Relaxed structures from a DFT study of these cases:
- trichloro(cyclopentadienyl)hafnium adsorbed on a full inhibitor layer of (dimethylamino)trimethylsilane (bound by SiMe3(NMe2) → SiC5H14N* + ½ H2; 1.9 per nm²) on bare Ru(0001)
- the reaction HfCpCl3 → Hf(C5H5)Cl2* + Cl* (HfCpCl3 = trichloro(cyclopentadienyl)hafnium) at a full inhibitor layer of (dimethylamino)trimethylsilane (bound by SiMe3(NMe2) → SiC5H14N* + ½ H2; 1.9 per nm²) on bare Ru(0001)
- the reaction HfCpCl3 → C5H4Cl3Hf* + H* (by C-H scission; HfCpCl3 = trichloro(cyclopentadienyl)hafnium) at a full inhibitor layer of (dimethylamino)trimethylsilane (bound by SiMe3(NMe2) → SiC5H14N* + ½ H2; 1.9 per nm²) on bare Ru(0001)
- the reaction [C5H14NSi]* + HfCpCl3 → Cl* + [C5H14NSi]Hf(C5H5)Cl2* (HfCpCl3 = trichloro(cyclopentadienyl)hafnium) at a full inhibitor layer of (dimethylamino)trimethylsilane (bound by SiMe3(NMe2) → SiC5H14N* + ½ H2; 1.9 per nm²) on bare Ru(0001)
- trichloro(cyclopentadienyl)hafnium adsorbed on a full inhibitor layer of (dimethylamino)trimethylsilane (bound by SiMe3(NMe2) → SiC5H14N* + ½ H2; 1.9 per nm²), less one molecule per cell, on bare Ru(0001)
- the reaction HfCpCl3 → Hf(C5H5)Cl2* + Cl* (HfCpCl3 = trichloro(cyclopentadienyl)hafnium) at a full inhibitor layer of (dimethylamino)trimethylsilane (bound by SiMe3(NMe2) → SiC5H14N* + ½ H2; 1.9 per nm²), less one molecule per cell, on bare Ru(0001)

They can include metastable forms and reference structures, such as a clean host or a free molecule. Learned potentials proposed many of the starting structures, and made any amorphous part.

A slab (C10H28N2Ru100Si2), relaxed in r2SCAN+rVV10 with the first 50 atoms held:
142
Lattice="13.485 0 0 -6.7425 11.6784 0 0 0 25" pbc="T T F"
Ru 0 1.557 6
Ru 2.697 1.557 6
Ru 5.394 1.557 6
Ru 8.091 1.557 6
Ru 10.788 1.557 6
Ru -1.349 3.893 6
Ru 1.348 3.893 6
Ru 4.045 3.893 6
Ru 6.742 3.893 6
Ru 9.439 3.893 6
Ru -2.697 6.229 6
Ru 0 6.229 6
Ru 2.697 6.229 6
Ru 5.394 6.229 6
Ru 8.091 6.229 6
Ru -4.046 8.564 6
Ru -1.349 8.564 6
Ru 1.348 8.564 6
Ru 4.045 8.564 6
Ru 6.742 8.564 6
Ru -5.394 10.9 6
Ru -2.697 10.9 6
Ru 0 10.9 6
Ru 2.697 10.9 6
Ru 5.394 10.9 6
Ru 1.348 0.779 8.126
Ru 4.045 0.779 8.126
Ru 6.742 0.779 8.126
Ru 9.439 0.779 8.126
Ru 12.136 0.779 8.126
Ru 0 3.114 8.126
Ru 2.697 3.114 8.126
Ru 5.394 3.114 8.126
Ru 8.091 3.114 8.126
Ru 10.788 3.114 8.126
Ru -1.349 5.45 8.126
Ru 1.348 5.45 8.126
Ru 4.045 5.45 8.126
Ru 6.742 5.45 8.126
Ru 9.439 5.45 8.126
Ru -2.697 7.786 8.126
Ru 0 7.786 8.126
Ru 2.697 7.786 8.126
Ru 5.394 7.786 8.126
Ru 8.091 7.786 8.126
Ru -4.046 10.121 8.126
Ru -1.349 10.121 8.126
Ru 1.348 10.121 8.126
Ru 4.045 10.121 8.126
Ru 6.742 10.121 8.126
Ru 2.694 1.565 10.239
Ru 5.396 1.568 10.245
Ru 8.095 1.558 10.245
Ru 6.741 3.893 10.248
Ru -0.002 6.227 10.249
Ru -1.346 8.56 10.226
Ru 4.046 8.567 10.248
Ru -2.697 10.888 10.249
Ru 0.008 10.888 10.249
Ru 5.386 10.892 10.246
Ru 0.005 1.568 10.252
Ru 10.776 1.561 10.252
Ru -1.341 3.887 10.259
Ru 1.348 3.888 10.263
Ru 4.045 3.893 10.256
Ru 9.437 3.898 10.261
Ru -2.7 6.226 10.252
Ru 2.696 6.228 10.257
Ru 5.394 6.231 10.252
Ru 8.092 6.231 10.252
Ru -4.05 8.565 10.251
Ru 1.341 8.571 10.26
Ru 6.741 8.558 10.26
Ru -5.385 10.908 10.257
Ru 2.688 10.895 10.257
Ru 12.125 0.748 12.295
Ru 1.3 0.762 12.336
Ru 4.039 0.768 12.299
Ru 6.719 0.798 12.299
Ru 9.442 0.802 12.295
Ru 2.722 3.121 12.295
Ru 8.099 3.126 12.303
Ru 10.75 3.124 12.297
Ru 5.383 3.154 12.301
Ru 4.047 5.449 12.306
Ru 6.743 5.442 12.305
Ru -1.362 5.48 12.291
Ru 1.355 5.47 12.295
Ru 9.44 5.457 12.304
Ru -2.704 7.786 12.299
Ru -0.02 7.76 12.29
Ru 2.711 7.767 12.295
Ru 5.388 7.777 12.307
Ru 8.099 7.782 12.305
Ru -4.043 10.08 12.302
Ru 4.043 10.093 12.288
Ru 6.76 10.11 12.319
Ru -1.354 10.168 12.33
Ru 0.01 3.145 12.406
Ru 1.375 10.094 12.412
C 0.049 0.231 14.035
C -1.176 11.518 14.025
H 12.396 0.452 14.156
H 6.336 0.699 14.168
H 4.647 0.29 14.46
H 6.869 10.886 14.473
N 0.001 3.113 14.724
N 1.319 10.094 14.731
H 11.426 2.583 14.835
H -1.731 4.323 14.811
H -1.101 7.955 14.849
H 3.221 10.998 14.849
H 8.615 0.469 14.872
H 3.054 2.037 14.932
H 1.873 4.104 14.945
H 0.456 5.165 14.908
H 1.256 7.979 14.93
H 2.879 8.684 14.945
C -1.381 3.361 15.2
C 2.208 11.169 15.23
Si 0.62 1.494 15.289
C 0.839 4.205 15.275
C 1.846 8.824 15.284
Si -0.408 10.346 15.267
C -1.26 8.725 15.61
H -2.339 8.907 15.637
C 2.436 1.564 15.699
H 2.783 0.531 15.807
H -1.424 3.39 16.296
H 2.241 11.177 16.327
H 0.802 4.213 16.374
H 1.84 8.843 16.384
H -0.956 8.333 16.586
H 2.597 2.074 16.653
H 6.768 0.58 16.842
H 12.182 0.924 16.807
C -0.229 1.088 16.916
C -0.37 11.243 16.917
H 0.208 0.163 17.304
H -1.397 11.318 17.286
H -0.077 1.86 17.675
H 0.206 10.705 17.675

A slab (C15Cl3H33HfN2Ru100Si2), relaxed in r2SCAN+rVV10 with the first 50 atoms held:
156
Lattice="13.485 0 0 -6.7425 11.6784 0 0 0 25" pbc="T T F"
Ru 0 1.557 6
Ru 2.697 1.557 6
Ru 5.394 1.557 6
Ru 8.091 1.557 6
Ru 10.788 1.557 6
Ru -1.349 3.893 6
Ru 1.348 3.893 6
Ru 4.045 3.893 6
Ru 6.742 3.893 6
Ru 9.439 3.893 6
Ru -2.697 6.229 6
Ru 0 6.229 6
Ru 2.697 6.229 6
Ru 5.394 6.229 6
Ru 8.091 6.229 6
Ru -4.046 8.564 6
Ru -1.349 8.564 6
Ru 1.348 8.564 6
Ru 4.045 8.564 6
Ru 6.742 8.564 6
Ru -5.394 10.9 6
Ru -2.697 10.9 6
Ru 0 10.9 6
Ru 2.697 10.9 6
Ru 5.394 10.9 6
Ru 1.348 0.779 8.126
Ru 4.045 0.779 8.126
Ru 6.742 0.779 8.126
Ru 9.439 0.779 8.126
Ru 12.136 0.779 8.126
Ru 0 3.114 8.126
Ru 2.697 3.114 8.126
Ru 5.394 3.114 8.126
Ru 8.091 3.114 8.126
Ru 10.788 3.114 8.126
Ru -1.349 5.45 8.126
Ru 1.348 5.45 8.126
Ru 4.045 5.45 8.126
Ru 6.742 5.45 8.126
Ru 9.439 5.45 8.126
Ru -2.697 7.786 8.126
Ru 0 7.786 8.126
Ru 2.697 7.786 8.126
Ru 5.394 7.786 8.126
Ru 8.091 7.786 8.126
Ru -4.046 10.121 8.126
Ru -1.349 10.121 8.126
Ru 1.348 10.121 8.126
Ru 4.045 10.121 8.126
Ru 6.742 10.121 8.126
Ru 0.003 1.569 10.246
Ru 5.388 1.553 10.242
Ru 8.097 1.552 10.249
Ru 6.744 3.902 10.213
Ru 5.392 6.233 10.22
Ru -4.035 8.558 10.225
Ru -1.347 8.556 10.239
Ru 4.039 8.566 10.24
Ru -5.393 10.911 10.241
Ru 2.692 1.566 10.256
Ru 10.783 1.556 10.259
Ru -1.341 3.891 10.254
Ru 1.344 3.887 10.268
Ru 4.04 3.9 10.254
Ru 9.441 3.899 10.28
Ru -2.703 6.224 10.271
Ru 0.001 6.219 10.254
Ru 2.692 6.23 10.258
Ru 8.089 6.227 10.279
Ru 6.727 8.548 10.265
Ru 1.348 8.57 10.262
Ru -2.684 10.892 10.257
Ru 0.012 10.883 10.276
Ru 2.69 10.889 10.257
Ru 5.392 10.899 10.256
Ru 1.34 0.747 12.329
Ru 4.034 0.767 12.28
Ru 6.751 0.801 12.275
Ru 9.484 0.767 12.291
Ru 12.113 0.757 12.274
Ru 2.713 3.137 12.316
Ru 5.4 3.128 12.293
Ru 8.083 3.102 12.303
Ru 10.784 3.092 12.284
Ru -1.333 5.465 12.285
Ru 1.366 5.474 12.293
Ru 4.045 5.468 12.292
Ru 6.688 5.454 12.311
Ru 2.716 7.749 12.293
Ru -2.665 7.78 12.285
Ru -0.006 7.758 12.295
Ru 5.385 7.781 12.327
Ru -4.035 10.12 12.268
Ru -1.364 10.146 12.334
Ru 4.081 10.114 12.289
Ru 6.705 10.117 12.28
Ru -0.014 3.108 12.398
Ru 9.474 5.428 12.388
Ru 8.085 7.852 12.358
Ru 1.374 10.104 12.406
Cl 6.669 2.382 14.285
C 1.313 0.388 14.437
H 2.978 3.617 14.419
C -1.578 10.656 14.402
H 5.16 0.054 14.637
H 11.233 2.98 14.628
Hf 7.443 6.41 14.622
H -0.086 7.38 14.597
N -0.127 3.033 14.682
Cl -4.717 8.549 14.669
N 1.447 10.104 14.698
H -6.248 11.398 14.74
H 2.921 11.621 14.682
H 12.013 1.392 14.816
H 2.128 8.085 14.772
H -2.513 10.236 14.8
H -4.497 11.582 14.763
H 0.855 4.899 14.915
H -0.915 4.986 14.857
Cl 9.537 5.171 14.912
H 3.397 9.324 14.88
H 8.011 0.519 15.013
C -1.415 2.448 15.105
H 4.471 7.274 15.137
C -0.065 4.402 15.232
C 2.378 9.066 15.191
C 1.975 11.393 15.198
Si 1.219 1.989 15.333
C 2.796 2.981 15.311
H 4.945 4.641 15.27
Si -0.237 9.805 15.349
H 3.66 2.318 15.411
H -1.553 7.73 15.5
C -0.483 7.955 15.45
C 5.244 6.804 15.728
C 5.495 5.408 15.79
H 11.937 2.533 16.192
H 2.811 3.685 16.151
H -0.118 4.391 16.331
H -0.003 7.55 16.348
H 2.355 9.002 16.29
H 2.18 11.338 16.274
C 6.201 7.459 16.538
C 6.606 5.207 16.642
H 6.296 8.527 16.67
H 7.06 4.254 16.871
C 7.048 6.474 17.099
C -0.238 10.434 17.123
C 0.84 1.685 17.153
H -0.195 11.524 17.174
H -0.002 1.006 17.298
H 1.719 1.208 17.598
H -1.177 10.123 17.589
H 0.647 2.598 17.723
H 7.896 6.657 17.743
H 0.576 10.03 17.731

A slab (C15Cl3H33HfN2Ru100Si2), relaxed in r2SCAN+rVV10 with the first 50 atoms held:
156
Lattice="13.485 0 0 -6.7425 11.6784 0 0 0 25" pbc="T T F"
Ru 0 1.557 6
Ru 2.697 1.557 6
Ru 5.394 1.557 6
Ru 8.091 1.557 6
Ru 10.788 1.557 6
Ru -1.349 3.893 6
Ru 1.348 3.893 6
Ru 4.045 3.893 6
Ru 6.742 3.893 6
Ru 9.439 3.893 6
Ru -2.697 6.229 6
Ru 0 6.229 6
Ru 2.697 6.229 6
Ru 5.394 6.229 6
Ru 8.091 6.229 6
Ru -4.046 8.564 6
Ru -1.349 8.564 6
Ru 1.348 8.564 6
Ru 4.045 8.564 6
Ru 6.742 8.564 6
Ru -5.394 10.9 6
Ru -2.697 10.9 6
Ru 0 10.9 6
Ru 2.697 10.9 6
Ru 5.394 10.9 6
Ru 1.348 0.779 8.126
Ru 4.045 0.779 8.126
Ru 6.742 0.779 8.126
Ru 9.439 0.779 8.126
Ru 12.136 0.779 8.126
Ru 0 3.114 8.126
Ru 2.697 3.114 8.126
Ru 5.394 3.114 8.126
Ru 8.091 3.114 8.126
Ru 10.788 3.114 8.126
Ru -1.349 5.45 8.126
Ru 1.348 5.45 8.126
Ru 4.045 5.45 8.126
Ru 6.742 5.45 8.126
Ru 9.439 5.45 8.126
Ru -2.697 7.786 8.126
Ru 0 7.786 8.126
Ru 2.697 7.786 8.126
Ru 5.394 7.786 8.126
Ru 8.091 7.786 8.126
Ru -4.046 10.121 8.126
Ru -1.349 10.121 8.126
Ru 1.348 10.121 8.126
Ru 4.045 10.121 8.126
Ru 6.742 10.121 8.126
Ru 0.006 1.57 10.247
Ru 2.698 1.565 10.239
Ru 5.389 1.552 10.244
Ru 4.039 3.895 10.248
Ru 6.744 3.9 10.21
Ru 5.391 6.236 10.22
Ru -4.041 8.56 10.224
Ru -1.347 8.557 10.237
Ru 4.04 8.569 10.24
Ru -5.384 10.906 10.243
Ru 8.095 1.549 10.256
Ru 10.779 1.566 10.256
Ru -1.34 3.883 10.261
Ru 1.346 3.882 10.261
Ru 9.442 3.901 10.279
Ru -2.705 6.223 10.266
Ru -0.003 6.22 10.254
Ru 2.693 6.23 10.257
Ru 8.091 6.229 10.278
Ru 6.729 8.545 10.266
Ru 1.346 8.567 10.26
Ru -2.686 10.891 10.263
Ru 0.009 10.881 10.275
Ru 2.692 10.893 10.255
Ru 5.387 10.896 10.252
Ru 1.305 0.755 12.323
Ru 4.004 0.77 12.288
Ru 6.745 0.797 12.277
Ru 9.473 0.776 12.291
Ru 12.132 0.766 12.304
Ru 2.718 3.122 12.288
Ru 5.384 3.121 12.304
Ru 8.086 3.1 12.302
Ru 10.784 3.094 12.294
Ru 6.682 5.449 12.3
Ru -1.333 5.464 12.285
Ru 1.358 5.464 12.292
Ru 4.042 5.452 12.291
Ru -2.669 7.778 12.28
Ru -0.01 7.757 12.296
Ru 2.718 7.752 12.29
Ru 5.38 7.774 12.326
Ru -4.02 10.123 12.284
Ru -1.364 10.142 12.334
Ru 4.052 10.089 12.284
Ru 6.721 10.13 12.289
Ru 0.032 3.137 12.412
Ru 9.466 5.429 12.388
Ru 8.085 7.851 12.37
Ru 1.378 10.1 12.411
C 0.056 0.223 14.034
H 12.421 0.497 14.177
Cl 6.671 2.355 14.283
C -1.578 10.615 14.405
H 6.846 10.875 14.463
H 5.154 0.011 14.641
Hf 7.326 6.414 14.63
H -0.131 7.346 14.616
N 0.169 3.1 14.73
Cl -4.832 8.549 14.722
N 1.446 10.077 14.709
H 2.929 11.585 14.71
H 2.115 8.056 14.775
H -2.517 10.194 14.793
H 3.168 1.844 14.875
H 11.562 2.742 14.914
H 2.119 3.943 14.883
H -1.442 4.445 14.87
H 0.791 5.113 14.861
Cl 9.406 5.148 14.905
H 3.393 9.283 14.881
H 8.022 0.493 15.024
H 4.277 7.067 15.099
C 1.104 4.13 15.236
C 2.373 9.034 15.197
C 1.978 11.362 15.216
Si 0.713 1.447 15.282
C -1.169 3.458 15.253
H 4.939 4.486 15.315
Si -0.239 9.776 15.361
C -0.482 7.926 15.484
H -1.551 7.709 15.581
C 2.538 1.408 15.656
C 5.081 6.677 15.706
H 2.833 0.358 15.754
C 5.432 5.307 15.816
H -1.173 3.497 16.35
H 1.098 4.162 16.336
H 2.355 8.967 16.295
H 2.17 11.305 16.295
H 0.031 7.525 16.364
C 5.984 7.427 16.494
H 2.751 1.906 16.607
H 5.999 8.503 16.588
C 6.55 5.215 16.678
H 12.269 0.985 16.827
C -0.133 1.088 16.921
H 7.07 4.307 16.943
C 6.898 6.525 17.092
C -0.249 10.423 17.127
H -0.215 11.514 17.167
H 0.259 0.142 17.305
H -1.187 10.109 17.594
H 0.071 1.852 17.677
H 7.727 6.792 17.731
H 0.566 10.032 17.742

A slab (C10H28N2Ru100Si2), relaxed in r2SCAN+rVV10 with the first 50 atoms held:
142
Lattice="13.485 0 0 -6.7425 11.6784 0 0 0 25" pbc="T T F"
Ru 0 1.557 6
Ru 2.697 1.557 6
Ru 5.394 1.557 6
Ru 8.091 1.557 6
Ru 10.788 1.557 6
Ru -1.349 3.893 6
Ru 1.348 3.893 6
Ru 4.045 3.893 6
Ru 6.742 3.893 6
Ru 9.439 3.893 6
Ru -2.697 6.229 6
Ru 0 6.229 6
Ru 2.697 6.229 6
Ru 5.394 6.229 6
Ru 8.091 6.229 6
Ru -4.046 8.564 6
Ru -1.349 8.564 6
Ru 1.348 8.564 6
Ru 4.045 8.564 6
Ru 6.742 8.564 6
Ru -5.394 10.9 6
Ru -2.697 10.9 6
Ru 0 10.9 6
Ru 2.697 10.9 6
Ru 5.394 10.9 6
Ru 1.348 0.779 8.126
Ru 4.045 0.779 8.126
Ru 6.742 0.779 8.126
Ru 9.439 0.779 8.126
Ru 12.136 0.779 8.126
Ru 0 3.114 8.126
Ru 2.697 3.114 8.126
Ru 5.394 3.114 8.126
Ru 8.091 3.114 8.126
Ru 10.788 3.114 8.126
Ru -1.349 5.45 8.126
Ru 1.348 5.45 8.126
Ru 4.045 5.45 8.126
Ru 6.742 5.45 8.126
Ru 9.439 5.45 8.126
Ru -2.697 7.786 8.126
Ru 0 7.786 8.126
Ru 2.697 7.786 8.126
Ru 5.394 7.786 8.126
Ru 8.091 7.786 8.126
Ru -4.046 10.121 8.126
Ru -1.349 10.121 8.126
Ru 1.348 10.121 8.126
Ru 4.045 10.121 8.126
Ru 6.742 10.121 8.126
Ru 0.005 1.568 10.25
Ru 2.698 1.564 10.241
Ru 6.741 3.897 10.249
Ru -4.051 8.563 10.247
Ru -1.345 8.56 10.233
Ru 4.043 8.566 10.247
Ru -2.687 10.889 10.249
Ru 5.385 10.891 10.25
Ru 5.397 1.562 10.25
Ru 8.086 1.561 10.255
Ru 10.775 1.565 10.253
Ru -1.34 3.888 10.263
Ru 1.346 3.886 10.261
Ru 4.047 3.897 10.251
Ru 9.439 3.896 10.252
Ru -2.7 6.227 10.251
Ru -0.002 6.224 10.252
Ru 2.696 6.229 10.258
Ru 5.393 6.229 10.252
Ru 8.09 6.23 10.253
Ru 1.345 8.572 10.263
Ru 6.742 8.558 10.257
Ru -5.387 10.906 10.26
Ru 0.004 10.888 10.254
Ru 2.692 10.893 10.253
Ru 1.304 0.756 12.331
Ru 4.024 0.781 12.289
Ru 6.742 0.823 12.277
Ru 9.444 0.802 12.291
Ru 12.128 0.754 12.297
Ru 2.73 3.122 12.293
Ru 5.394 3.121 12.305
Ru 8.088 3.128 12.306
Ru 10.752 3.131 12.296
Ru 6.742 5.445 12.305
Ru -1.367 5.468 12.288
Ru 1.359 5.464 12.294
Ru 4.046 5.454 12.307
Ru 9.443 5.458 12.305
Ru -2.719 7.765 12.291
Ru -0.01 7.764 12.306
Ru 2.715 7.759 12.296
Ru 5.387 7.778 12.305
Ru 8.093 7.777 12.306
Ru -4.037 10.1 12.296
Ru -1.374 10.147 12.331
Ru 4.046 10.092 12.288
Ru 6.754 10.108 12.324
Ru 0.016 3.14 12.408
Ru 1.359 10.138 12.401
C 0.054 0.212 14.029
H 12.408 0.452 14.162
C -1.627 10.616 14.396
H 0.143 7.428 14.533
H 6.864 10.863 14.461
H 5.097 0.015 14.631
H 9.345 0.335 14.622
N 0.049 3.087 14.725
N 1.373 10.286 14.685
H 7.607 0.676 14.804
H -1.67 4.311 14.841
H -2.569 10.191 14.778
H 3.105 1.976 14.875
H 11.47 2.576 14.87
H 1.936 4.052 14.928
H 0.533 5.132 14.903
H 2.318 8.397 14.914
H 3.417 9.782 14.887
C 1.667 11.672 15.101
C -1.323 3.346 15.224
C 2.441 9.431 15.245
Si 0.669 1.461 15.277
C 0.906 4.167 15.265
Si -0.263 9.803 15.337
H -1.377 7.603 15.41
C -0.336 7.939 15.388
C 2.493 1.51 15.652
H 2.838 0.476 15.752
H 8.551 0.058 16.188
H -1.346 3.375 16.321
H 0.17 7.561 16.283
H 2.44 9.466 16.344
H 0.878 4.177 16.365
H 2.676 2.019 16.603
H 12.254 0.902 16.828
C -0.155 1.061 16.919
C -0.324 10.372 17.13
H -0.396 11.457 17.221
H 0.285 0.135 17.301
H -1.225 9.949 17.584
H 0.014 1.834 17.674
H 0.527 10.033 17.727
